Relaxed structures from a DFT study of Ag on Rh's site at the 1/2⟨110⟩ 60° dislocation in Rh (Fm-3m)

They can include metastable forms and reference structures, such as a clean host or a free molecule. Learned potentials proposed many of the starting structures, and made any amorphous part.

The host alone in the dipole's cell (Rh630), relaxed in PBEsol:
630
Lattice="40.6923 0 -0.6684 1.2043 26.2167 0.6924 0 0 8.0214" pbc="T T T"
Rh 19.523 1.009 -0.283
Rh 39.64 9.877 -0.3
Rh 29.059 0.848 -0.169
Rh 24.291 0.858 -0.246
Rh 25.885 3.016 -0.176
Rh 21.156 3.115 -0.21
Rh 22.784 5.244 -0.151
Rh 38.204 7.617 -0.202
Rh 35.099 9.699 -0.172
Rh 36.579 11.949 -0.234
Rh 33.526 14.042 -0.163
Rh 33.828 0.95 -0.061
Rh 30.61 3.037 -0.112
Rh 35.337 3.162 -0.057
Rh 27.461 5.187 -0.125
Rh 32.133 5.243 -0.098
Rh 36.816 5.378 -0.078
Rh 24.398 7.395 -0.107
Rh 29.012 7.377 -0.102
Rh 19.806 7.524 -0.113
Rh 33.62 7.463 -0.122
Rh 25.966 9.565 -0.076
Rh 30.535 9.587 -0.102
Rh 21.406 9.667 -0.066
Rh 27.502 11.751 -0.056
Rh 32.039 11.811 -0.12
Rh 29.014 13.962 -0.052
Rh 38.6 1.124 0.006
Rh 40.088 3.338 0.002
Rh 22.964 11.813 -0.027
Rh 24.514 13.964 0.006
Rh 26.045 16.142 0.033
Rh 23.12 18.384 0.141
Rh 27.5 18.365 0.097
Rh 2.021 7.829 0.24
Rh 25.53 20.588 0.215
Rh 30.449 20.615 0.274
Rh 27.091 22.721 0.34
Rh 22.219 22.829 0.285
Rh 23.88 24.935 0.37
Rh 28.686 24.888 0.439
Rh 31.973 22.773 0.484
Rh 33.509 24.955 0.602
Rh 0.868 5.543 0.703
Rh 35.342 20.712 0.672
Rh 36.814 22.917 0.705
Rh 38.302 25.13 0.701
Rh 2.701 1.299 0.773
Rh 40.087 20.876 0.785
Rh 41.566 23.092 0.764
Rh 7.524 1.366 0.937
Rh 4.237 3.482 0.891
Rh 40.324 14.306 0.942
Rh 38.699 18.637 0.91
Rh 17.13 1.117 1.04
Rh 12.33 1.321 1.006
Rh 9.118 3.534 1.036
Rh 40.47 7.722 1.048
Rh 38.845 12.043 1.031
Rh 37.264 16.377 1.008
Rh 26.672 0.838 1.121
Rh 21.91 0.917 1.07
Rh 23.523 3.05 1.141
Rh 18.78 3.206 1.115
Rh 13.99 3.427 1.091
Rh 5.761 5.64 1.101
Rh 37.373 9.78 1.109
Rh 35.793 14.117 1.095
Rh 34.19 18.426 1.138
Rh 31.446 0.884 1.229
Rh 28.247 3.012 1.19
Rh 25.124 5.201 1.197
Rh 29.798 5.201 1.227
Rh 20.435 5.313 1.179
Rh 34.472 5.305 1.248
Rh 15.682 5.508 1.171
Rh 10.679 5.668 1.161
Rh 22.097 7.448 1.226
Rh 26.705 7.371 1.234
Rh 31.317 7.41 1.229
Rh 35.918 7.533 1.185
Rh 17.535 7.624 1.223
Rh 13.092 7.872 1.235
Rh 32.818 9.634 1.207
Rh 34.31 11.87 1.166
Rh 31.266 13.992 1.238
Rh 32.747 16.215 1.195
Rh 36.211 1.033 1.311
Rh 32.972 3.09 1.255
Rh 37.709 3.246 1.306
Rh 39.173 5.462 1.281
Rh 8.712 7.89 1.279
Rh 23.683 9.601 1.267
Rh 28.251 9.561 1.251
Rh 19.139 9.757 1.275
Rh 14.644 9.988 1.295
Rh 10.167 10.113 1.344
Rh 25.233 11.763 1.298
Rh 29.769 11.77 1.254
Rh 20.701 11.896 1.32
Rh 16.198 12.118 1.341
Rh 26.765 13.945 1.319
Rh 28.275 16.159 1.327
Rh 4.257 7.856 1.431
Rh 5.705 10.07 1.444
Rh 7.197 12.293 1.428
Rh 11.697 12.292 1.371
Rh 22.262 14.033 1.359
Rh 17.765 14.254 1.383
Rh 13.247 14.443 1.403
Rh 8.709 14.504 1.432
Rh 23.808 16.174 1.398
Rh 19.326 16.388 1.43
Rh 14.805 16.589 1.442
Rh 29.719 18.396 1.384
Rh 2.382 25.305 1.436
Rh 2.685 12.212 1.54
Rh 4.173 14.444 1.496
Rh 1.112 16.556 1.548
Rh 5.676 16.668 1.478
Rh 10.245 16.691 1.452
Rh 25.307 18.332 1.461
Rh 20.916 18.511 1.486
Rh 16.405 18.732 1.489
Rh 2.591 18.791 1.498
Rh 7.199 18.878 1.478
Rh 11.813 18.86 1.483
Rh 22.986 20.644 1.546
Rh 18.137 20.853 1.539
Rh 4.077 21.011 1.474
Rh 13.427 21.012 1.526
Rh 8.749 21.068 1.501
Rh 5.6 23.217 1.488
Rh 7.151 25.407 1.544
Rh 1.209 9.975 1.613
Rh 28.016 20.592 1.568
Rh 24.642 22.738 1.644
Rh 19.818 22.943 1.609
Rh 15.054 23.141 1.586
Rh 10.326 23.239 1.551
Rh 11.92 25.397 1.622
Rh 32.883 20.661 1.745
Rh 29.537 22.743 1.726
Rh 26.279 24.888 1.735
Rh 21.478 25.029 1.687
Rh 16.687 25.247 1.658
Rh 31.1 24.913 1.846
Rh 34.413 22.821 1.972
Rh 35.906 25.035 1.999
Rh 0.304 1.219 2.051
Rh 1.797 3.434 2.077
Rh 37.73 20.792 2.1
Rh 39.194 23.008 2.075
Rh 40.691 25.222 2.07
Rh 5.11 1.342 2.204
Rh 40.985 18.722 2.196
Rh 9.931 1.367 2.315
Rh 6.673 3.512 2.323
Rh 3.327 5.594 2.303
Rh 41.111 12.137 2.287
Rh 39.53 16.474 2.272
Rh 36.434 18.532 2.334
Rh 24.291 0.858 2.428
Rh 19.523 1.009 2.391
Rh 14.732 1.227 2.363
Rh 16.392 3.313 2.441
Rh 11.568 3.517 2.405
Rh 39.64 9.877 2.374
Rh 36.579 11.949 2.44
Rh 38.058 14.211 2.351
Rh 35.003 16.279 2.438
Rh 29.059 0.848 2.505
Rh 25.885 3.016 2.498
Rh 21.156 3.115 2.463
Rh 22.784 5.244 2.523
Rh 27.461 5.187 2.548
Rh 18.073 5.403 2.51
Rh 13.223 5.612 2.504
Rh 8.193 5.663 2.482
Rh 38.204 7.617 2.472
Rh 35.099 9.699 2.502
Rh 33.526 14.042 2.511
Rh 33.828 0.95 2.613
Rh 30.61 3.037 2.562
Rh 35.337 3.162 2.617
Rh 32.133 5.243 2.576
Rh 36.816 5.378 2.596
Rh 24.398 7.395 2.567
Rh 29.012 7.377 2.571
Rh 19.806 7.524 2.561
Rh 33.62 7.463 2.552
Rh 15.296 7.746 2.563
Rh 10.905 7.923 2.589
Rh 25.966 9.565 2.598
Rh 30.535 9.587 2.571
Rh 21.406 9.667 2.607
Rh 16.886 9.868 2.619
Rh 22.964 11.813 2.647
Rh 27.502 11.751 2.618
Rh 32.039 11.811 2.554
Rh 29.014 13.962 2.622
Rh 30.506 16.184 2.607
Rh 31.955 18.399 2.62
Rh 38.6 1.124 2.68
Rh 40.088 3.338 2.676
Rh 6.492 7.859 2.666
Rh 7.936 10.096 2.723
Rh 12.404 10.082 2.652
Rh 18.446 12.002 2.666
Rh 13.949 12.223 2.691
Rh 9.446 12.31 2.731
Rh 24.514 13.964 2.679
Rh 20.014 14.139 2.709
Rh 15.511 14.36 2.73
Rh 26.045 16.142 2.706
Rh 4.946 12.263 2.812
Rh 6.442 14.484 2.795
Rh 10.978 14.492 2.752
Rh 21.568 16.268 2.755
Rh 17.072 16.499 2.775
Rh 3.393 16.62 2.844
Rh 7.96 16.694 2.798
Rh 12.528 16.655 2.783
Rh 23.12 18.384 2.815
Rh 27.5 18.365 2.771
Rh 18.676 18.632 2.827
Rh 4.894 18.845 2.82
Rh 14.114 18.808 2.823
Rh 9.506 18.884 2.816
Rh 1.739 20.95 2.802
Rh 6.413 21.053 2.823
Rh 3.238 23.164 2.795
Rh 4.764 25.37 2.82
Rh 2.021 7.829 2.913
Rh 3.464 10.04 2.855
Rh 1.901 14.384 2.884
Rh 25.53 20.588 2.889
Rh 30.449 20.615 2.948
Rh 20.528 20.749 2.879
Rh 15.775 20.943 2.871
Rh 11.087 21.054 2.852
Rh 17.43 23.05 2.935
Rh 7.964 23.242 2.859
Rh 12.688 23.206 2.908
Rh 9.538 25.418 2.928
Rh 27.091 22.721 3.014
Rh 22.219 22.829 2.959
Rh 23.88 24.935 3.044
Rh 19.08 25.14 3.009
Rh 14.3 25.339 2.979
Rh 28.686 24.888 3.112
Rh 31.973 22.773 3.157
Rh 35.342 20.712 3.346
Rh 33.509 24.955 3.276
Rh 2.701 1.299 3.447
Rh 0.868 5.543 3.376
Rh 36.814 22.917 3.379
Rh 41.566 23.092 3.438
Rh 38.302 25.13 3.375
Rh 40.087 20.876 3.459
Rh 7.524 1.366 3.611
Rh 4.237 3.482 3.565
Rh 40.324 14.306 3.616
Rh 38.699 18.637 3.584
Rh 21.91 0.917 3.744
Rh 17.13 1.117 3.714
Rh 12.33 1.321 3.679
Rh 9.118 3.534 3.71
Rh 40.47 7.722 3.722
Rh 38.845 12.043 3.705
Rh 37.264 16.377 3.682
Rh 26.672 0.838 3.795
Rh 23.523 3.05 3.815
Rh 18.78 3.206 3.788
Rh 13.99 3.427 3.764
Rh 15.682 5.508 3.845
Rh 5.761 5.64 3.775
Rh 10.679 5.668 3.835
Rh 37.373 9.78 3.783
Rh 34.31 11.87 3.84
Rh 35.793 14.117 3.769
Rh 34.191 18.426 3.811
Rh 31.446 0.884 3.903
Rh 28.247 3.012 3.864
Rh 32.972 3.09 3.929
Rh 25.124 5.201 3.871
Rh 29.798 5.201 3.901
Rh 20.435 5.313 3.852
Rh 34.472 5.305 3.922
Rh 22.097 7.448 3.9
Rh 26.705 7.371 3.907
Rh 31.317 7.41 3.903
Rh 35.918 7.533 3.859
Rh 17.535 7.624 3.897
Rh 13.092 7.872 3.909
Rh 23.683 9.601 3.941
Rh 28.251 9.561 3.925
Rh 32.818 9.634 3.88
Rh 19.139 9.757 3.949
Rh 29.769 11.77 3.928
Rh 31.266 13.992 3.912
Rh 32.747 16.215 3.869
Rh 36.211 1.033 3.985
Rh 37.709 3.246 3.98
Rh 39.173 5.462 3.955
Rh 8.712 7.89 3.953
Rh 14.644 9.988 3.969
Rh 10.167 10.113 4.018
Rh 25.233 11.763 3.972
Rh 20.7 11.896 3.994
Rh 16.198 12.118 4.015
Rh 11.697 12.292 4.044
Rh 26.765 13.945 3.993
Rh 22.262 14.033 4.033
Rh 28.275 16.159 4.001
Rh 4.257 7.856 4.105
Rh 5.705 10.07 4.117
Rh 7.197 12.293 4.102
Rh 17.765 14.254 4.057
Rh 13.247 14.443 4.077
Rh 8.709 14.504 4.106
Rh 23.808 16.173 4.072
Rh 19.325 16.388 4.104
Rh 14.805 16.589 4.116
Rh 10.245 16.691 4.125
Rh 25.307 18.332 4.135
Rh 29.719 18.396 4.058
Rh 4.077 21.011 4.148
Rh 2.382 25.305 4.11
Rh 2.685 12.212 4.213
Rh 4.173 14.444 4.17
Rh 1.112 16.556 4.222
Rh 5.676 16.668 4.152
Rh 20.916 18.511 4.16
Rh 16.405 18.732 4.163
Rh 2.591 18.791 4.172
Rh 7.199 18.878 4.152
Rh 11.813 18.86 4.157
Rh 22.986 20.644 4.22
Rh 28.016 20.592 4.242
Rh 18.137 20.853 4.213
Rh 13.427 21.012 4.2
Rh 8.749 21.068 4.175
Rh 5.6 23.217 4.162
Rh 10.326 23.239 4.225
Rh 7.151 25.406 4.218
Rh 1.209 9.975 4.286
Rh 24.642 22.738 4.318
Rh 19.818 22.943 4.282
Rh 15.054 23.141 4.26
Rh 16.687 25.247 4.332
Rh 11.92 25.397 4.296
Rh 32.883 20.661 4.418
Rh 29.537 22.743 4.4
Rh 26.279 24.888 4.408
Rh 21.478 25.029 4.361
Rh 31.1 24.913 4.519
Rh 34.413 22.821 4.646
Rh 0.304 1.219 4.725
Rh 39.194 23.008 4.749
Rh 35.906 25.035 4.672
Rh 40.692 25.222 4.744
Rh 1.797 3.434 4.751
Rh 37.73 20.792 4.774
Rh 5.11 1.342 4.877
Rh 39.53 16.474 4.946
Rh 40.985 18.722 4.87
Rh 14.732 1.227 5.036
Rh 9.931 1.367 4.989
Rh 6.672 3.512 4.996
Rh 3.327 5.594 4.977
Rh 39.64 9.877 5.048
Rh 41.111 12.137 4.961
Rh 38.058 14.211 5.025
Rh 36.434 18.532 5.008
Rh 24.291 0.858 5.101
Rh 19.523 1.009 5.065
Rh 21.156 3.115 5.137
Rh 16.392 3.313 5.115
Rh 11.568 3.517 5.079
Rh 38.204 7.617 5.145
Rh 36.579 11.948 5.114
Rh 35.003 16.279 5.112
Rh 29.059 0.848 5.179
Rh 25.885 3.016 5.172
Rh 30.61 3.037 5.235
Rh 22.784 5.244 5.197
Rh 27.461 5.187 5.222
Rh 32.133 5.243 5.249
Rh 18.073 5.403 5.184
Rh 13.223 5.612 5.177
Rh 8.193 5.663 5.155
Rh 24.398 7.395 5.241
Rh 29.012 7.377 5.245
Rh 19.806 7.524 5.234
Rh 33.62 7.463 5.225
Rh 15.296 7.746 5.237
Rh 30.535 9.587 5.245
Rh 35.099 9.699 5.176
Rh 32.039 11.811 5.228
Rh 33.526 14.042 5.185
Rh 33.828 0.95 5.287
Rh 35.337 3.162 5.291
Rh 40.088 3.338 5.35
Rh 36.816 5.378 5.269
Rh 6.492 7.859 5.34
Rh 10.905 7.923 5.263
Rh 25.966 9.565 5.272
Rh 21.406 9.667 5.281
Rh 16.886 9.868 5.293
Rh 12.404 10.082 5.325
Rh 22.964 11.813 5.321
Rh 27.502 11.751 5.291
Rh 18.446 12.002 5.34
Rh 29.014 13.962 5.296
Rh 30.506 16.184 5.28
Rh 31.954 18.399 5.294
Rh 38.6 1.124 5.354
Rh 7.936 10.096 5.397
Rh 13.949 12.223 5.365
Rh 9.446 12.31 5.404
Rh 24.514 13.964 5.353
Rh 20.014 14.139 5.383
Rh 15.511 14.36 5.404
Rh 10.978 14.492 5.426
Rh 26.045 16.142 5.38
Rh 21.568 16.268 5.429
Rh 17.072 16.499 5.449
Rh 27.5 18.365 5.445
Rh 3.464 10.04 5.529
Rh 4.946 12.263 5.486
Rh 6.442 14.484 5.469
Rh 3.393 16.62 5.517
Rh 7.96 16.694 5.472
Rh 12.528 16.655 5.457
Rh 23.12 18.384 5.488
Rh 18.676 18.632 5.5
Rh 4.894 18.845 5.494
Rh 14.114 18.808 5.497
Rh 9.506 18.884 5.49
Rh 1.739 20.95 5.475
Rh 15.775 20.943 5.545
Rh 6.413 21.053 5.497
Rh 11.087 21.054 5.526
Rh 3.238 23.164 5.468
Rh 7.964 23.242 5.533
Rh 4.764 25.37 5.494
Rh 2.021 7.829 5.587
Rh 1.901 14.384 5.558
Rh 25.53 20.588 5.562
Rh 30.449 20.615 5.622
Rh 20.528 20.749 5.553
Rh 22.219 22.829 5.633
Rh 17.43 23.05 5.609
Rh 12.688 23.206 5.582
Rh 9.538 25.418 5.602
Rh 27.091 22.721 5.687
Rh 23.88 24.935 5.718
Rh 19.08 25.14 5.683
Rh 14.3 25.339 5.653
Rh 31.973 22.773 5.831
Rh 28.686 24.888 5.786
Rh 33.509 24.955 5.949
Rh 0.868 5.543 6.05
Rh 35.342 20.712 6.02
Rh 38.302 25.13 6.048
Rh 2.701 1.299 6.121
Rh 40.087 20.876 6.133
Rh 36.814 22.917 6.052
Rh 41.566 23.092 6.112
Rh 4.237 3.482 6.239
Rh 7.524 1.366 6.284
Rh 40.324 14.306 6.289
Rh 38.699 18.637 6.258
Rh 21.91 0.917 6.418
Rh 17.13 1.117 6.388
Rh 12.33 1.321 6.353
Rh 13.99 3.427 6.438
Rh 9.118 3.534 6.383
Rh 5.761 5.64 6.449
Rh 40.47 7.722 6.396
Rh 38.845 12.043 6.378
Rh 35.793 14.117 6.442
Rh 37.264 16.377 6.356
Rh 26.672 0.838 6.469
Rh 23.523 3.05 6.489
Rh 28.247 3.012 6.538
Rh 18.78 3.206 6.462
Rh 25.124 5.201 6.545
Rh 20.435 5.313 6.526
Rh 15.682 5.508 6.518
Rh 10.679 5.668 6.508
Rh 35.918 7.533 6.533
Rh 37.373 9.78 6.457
Rh 34.31 11.87 6.514
Rh 32.747 16.215 6.543
Rh 34.191 18.426 6.485
Rh 31.446 0.884 6.576
Rh 32.972 3.09 6.603
Rh 29.798 5.201 6.574
Rh 34.472 5.305 6.596
Rh 39.173 5.462 6.628
Rh 22.097 7.448 6.574
Rh 26.705 7.371 6.581
Rh 31.317 7.41 6.577
Rh 17.535 7.624 6.571
Rh 8.712 7.89 6.627
Rh 13.092 7.872 6.583
Rh 23.683 9.601 6.614
Rh 28.251 9.561 6.599
Rh 32.818 9.634 6.554
Rh 19.139 9.757 6.622
Rh 14.644 9.988 6.643
Rh 25.233 11.763 6.646
Rh 29.769 11.77 6.602
Rh 31.266 13.992 6.586
Rh 36.211 1.033 6.659
Rh 37.709 3.246 6.654
Rh 10.167 10.113 6.691
Rh 20.701 11.896 6.667
Rh 16.198 12.118 6.689
Rh 11.697 12.292 6.718
Rh 26.765 13.945 6.667
Rh 22.262 14.033 6.707
Rh 17.765 14.254 6.731
Rh 23.808 16.173 6.746
Rh 28.275 16.159 6.675
Rh 29.719 18.396 6.731
Rh 4.257 7.856 6.778
Rh 5.706 10.07 6.791
Rh 7.197 12.293 6.775
Rh 4.173 14.444 6.844
Rh 13.247 14.443 6.75
Rh 8.709 14.504 6.78
Rh 19.326 16.388 6.778
Rh 14.805 16.589 6.79
Rh 5.676 16.668 6.826
Rh 10.245 16.691 6.799
Rh 25.307 18.332 6.809
Rh 20.916 18.511 6.834
Rh 16.405 18.732 6.837
Rh 2.591 18.791 6.846
Rh 7.199 18.878 6.826
Rh 11.813 18.86 6.83
Rh 4.077 21.011 6.822
Rh 8.749 21.068 6.849
Rh 5.6 23.217 6.835
Rh 2.382 25.305 6.784
Rh 2.685 12.212 6.887
Rh 1.112 16.556 6.896
Rh 22.986 20.644 6.894
Rh 28.016 20.592 6.916
Rh 18.137 20.853 6.887
Rh 13.427 21.012 6.874
Rh 15.054 23.141 6.934
Rh 10.326 23.239 6.899
Rh 7.151 25.407 6.892
Rh 1.209 9.975 6.96
Rh 24.642 22.738 6.992
Rh 19.818 22.943 6.956
Rh 21.478 25.029 7.035
Rh 16.687 25.247 7.006
Rh 11.92 25.397 6.969
Rh 32.883 20.661 7.092
Rh 29.537 22.743 7.074
Rh 26.279 24.888 7.082
Rh 31.1 24.913 7.193
Rh 34.413 22.821 7.32
Rh 35.906 25.035 7.346
Rh 0.304 1.219 7.398
Rh 1.797 3.434 7.425
Rh 37.73 20.792 7.448
Rh 39.194 23.008 7.423
Rh 40.691 25.222 7.418
Rh 40.985 18.722 7.544
Rh 5.11 1.342 7.551
Rh 41.111 12.137 7.635
Rh 39.53 16.474 7.62
Rh 14.732 1.227 7.71
Rh 9.931 1.367 7.662
Rh 6.672 3.512 7.67
Rh 3.327 5.594 7.651
Rh 38.058 14.211 7.699
Rh 36.434 18.532 7.682
Rh 16.392 3.313 7.789
Rh 11.568 3.517 7.753
Rh 8.193 5.663 7.829
Rh 35.003 16.279 7.785
Rh 18.073 5.403 7.858
Rh 13.223 5.612 7.851
Rh 15.296 7.746 7.911
Rh 10.905 7.923 7.936
Rh 6.492 7.859 8.014
Rh 16.886 9.868 7.967
Rh 12.404 10.082 7.999
Rh 18.446 12.002 8.014
Rh 13.949 12.223 8.038
Rh 30.506 16.184 7.954
Rh 31.954 18.399 7.967
Rh 7.936 10.096 8.071
Rh 9.446 12.31 8.078
Rh 20.014 14.139 8.057
Rh 15.511 14.36 8.078
Rh 6.442 14.484 8.143
Rh 10.978 14.492 8.099
Rh 21.568 16.268 8.102
Rh 17.072 16.499 8.123
Rh 7.96 16.694 8.146
Rh 12.528 16.655 8.131
Rh 1.739 20.95 8.149
Rh 3.238 23.164 8.142
Rh 3.464 10.04 8.203
Rh 4.946 12.263 8.16
Rh 1.901 14.384 8.232
Rh 3.393 16.62 8.191
Rh 18.676 18.632 8.174
Rh 4.894 18.845 8.168
Rh 14.114 18.808 8.171
Rh 9.506 18.884 8.164
Rh 20.528 20.749 8.227
Rh 15.775 20.943 8.219
Rh 6.413 21.053 8.17
Rh 11.087 21.054 8.2
Rh 7.964 23.242 8.207
Rh 4.764 25.37 8.168
Rh 17.43 23.05 8.283
Rh 12.687 23.206 8.256
Rh 14.3 25.339 8.327
Rh 9.538 25.418 8.276
Rh 19.08 25.14 8.357
